Relaxed structures: Ge/Si0.03125Ge0.96875 on Si(110)

Each layer is strained to the substrate's lattice, and an alloy is one quasirandom cell.

Bulk Si0.03125Ge0.96875, strained in its (110) plane (Si0.03125Ge0.96875), relaxed in r2SCAN+rVV10:
{"group": "Pmm2", "cell": {"a": 7.682, "b": 8.145, "c": 10.864}, "sites": [["Ge", "1a", 0, 0, 0.4976], ["Ge", "1a", 0, 0, 0.9975], ["Ge", "1b", 0, 0.5, 0.4977], ["Ge", "1c", 0.5, 0, 0.4981], ["Ge", "1c", 0.5, 0, 0.9977], ["Ge", "1d", 0.5, 0.5, 0.4976], ["Ge", "1d", 0.5, 0.5, 0.9976], ["Ge", "2e", 0.2493, 0, 0.6278], ["Ge", "2e", 0.2498, 0, 0.1272], ["Ge", "2f", 0.2468, 0.5, 0.1252], ["Ge", "2f", 0.2501, 0.5, 0.6272], ["Ge", "2g", 0, 0.25, 0.3771], ["Ge", "2g", 0, 0.2537, 0.8795], ["Ge", "2h", 0.5, 0.25, 0.8771], ["Ge", "2h", 0.5, 0.2503, 0.3767], ["Ge", "4i", 0.2492, 0.2505, 0.7483], ["Ge", "4i", 0.2496, 0.2505, 0.2472], ["Si", "1b", 0, 0.5, 0.9984]]}

A superlattice of the two layers (126 Ge and 2 Si atoms), relaxed in r2SCAN:
128
Lattice="7.682 0 0 0 10.864 0 0 0 32.6185" pbc="T T T"
Ge 0 0.025 1.019
Ge 3.841 0.026 1.024
Ge 1.921 4.048 1.024
Ge 5.761 4.048 1.024
Ge 0 5.457 1.026
Ge 3.841 5.458 1.023
Ge 1.921 9.48 1.024
Ge 5.761 9.48 1.024
Ge 0 1.332 3.062
Ge 3.841 1.332 3.066
Ge 1.92 2.741 3.065
Ge 5.762 2.741 3.065
Ge 0 6.765 3.066
Ge 3.841 6.765 3.065
Ge 1.921 8.174 3.066
Ge 5.761 8.174 3.066
Ge 0 0.026 5.106
Ge 3.841 0.026 5.107
Ge 1.92 4.048 5.106
Ge 5.762 4.048 5.106
Ge 0 5.457 5.106
Ge 3.841 5.457 5.107
Ge 1.921 9.481 5.107
Ge 5.761 9.481 5.107
Ge 0 1.331 7.15
Ge 3.841 1.332 7.147
Ge 1.92 2.741 7.148
Ge 5.762 2.741 7.148
Ge 0 6.765 7.147
Ge 3.841 6.765 7.148
Ge 1.92 8.174 7.147
Ge 5.762 8.174 7.147
Ge 0 0.025 9.194
Ge 3.841 0.025 9.188
Ge 1.92 4.048 9.188
Ge 5.762 4.048 9.188
Ge 0 5.457 9.187
Ge 3.841 5.457 9.189
Ge 1.921 9.48 9.189
Ge 5.761 9.48 9.189
Ge 0 1.334 11.237
Ge 3.841 1.333 11.228
Ge 1.921 2.743 11.23
Ge 5.761 2.743 11.23
Ge 0 6.764 11.227
Ge 3.841 6.761 11.233
Ge 1.921 8.171 11.229
Ge 5.761 8.172 11.228
Ge 0 0.026 13.28
Ge 3.841 0.025 13.267
Ge 1.918 4.046 13.274
Ge 5.764 4.046 13.274
Ge 0 5.457 13.267
Ge 3.841 5.456 13.278
Ge 1.92 9.481 13.267
Ge 5.762 9.481 13.267
Ge 0 1.308 15.343
Ge 3.841 1.334 15.306
Ge 1.914 2.733 15.312
Ge 5.768 2.733 15.312
Ge 0 6.767 15.304
Ge 3.841 6.776 15.313
Ge 1.916 8.181 15.31
Ge 5.766 8.181 15.31
Si 0 0.019 17.347
Ge 3.841 0.024 17.343
Ge 1.921 4.051 17.343
Ge 5.761 4.051 17.343
Ge 0 5.457 17.341
Ge 3.841 5.459 17.344
Ge 1.894 9.504 17.344
Ge 5.788 9.504 17.344
Ge 0 1.31 19.35
Ge 3.841 1.335 19.379
Ge 1.915 2.735 19.376
Ge 5.767 2.735 19.376
Ge 0 6.766 19.379
Ge 3.841 6.771 19.378
Ge 1.917 8.178 19.376
Ge 5.765 8.178 19.376
Ge 0 0.027 21.414
Ge 3.841 0.024 21.416
Ge 1.915 4.043 21.416
Ge 5.767 4.043 21.416
Ge 0 5.458 21.416
Ge 3.841 5.453 21.416
Ge 1.919 9.482 21.416
Ge 5.763 9.482 21.416
Ge 0 1.31 23.478
Ge 3.841 1.335 23.453
Ge 1.915 2.734 23.456
Ge 5.767 2.734 23.456
Ge 0 6.766 23.453
Ge 3.841 6.771 23.454
Ge 1.917 8.179 23.456
Ge 5.765 8.179 23.456
Si 0 0.018 25.481
Ge 3.841 0.025 25.489
Ge 1.921 4.05 25.488
Ge 5.761 4.05 25.488
Ge 0 5.457 25.49
Ge 3.841 5.459 25.488
Ge 1.895 9.504 25.488
Ge 5.787 9.504 25.488
Ge 0 1.307 27.485
Ge 3.841 1.334 27.526
Ge 1.914 2.733 27.519
Ge 5.768 2.733 27.519
Ge 0 6.767 27.527
Ge 3.841 6.775 27.518
Ge 1.916 8.181 27.522
Ge 5.766 8.181 27.522
Ge 0 0.027 29.549
Ge 3.841 0.025 29.564
Ge 1.917 4.046 29.557
Ge 5.765 4.046 29.557
Ge 0 5.459 29.564
Ge 3.841 5.455 29.553
Ge 1.92 9.482 29.564
Ge 5.762 9.482 29.564
Ge 0 1.334 31.593
Ge 3.841 1.334 31.603
Ge 1.921 2.743 31.6
Ge 5.761 2.743 31.6
Ge 0 6.765 31.605
Ge 3.841 6.761 31.597
Ge 1.921 8.172 31.602
Ge 5.761 8.172 31.602
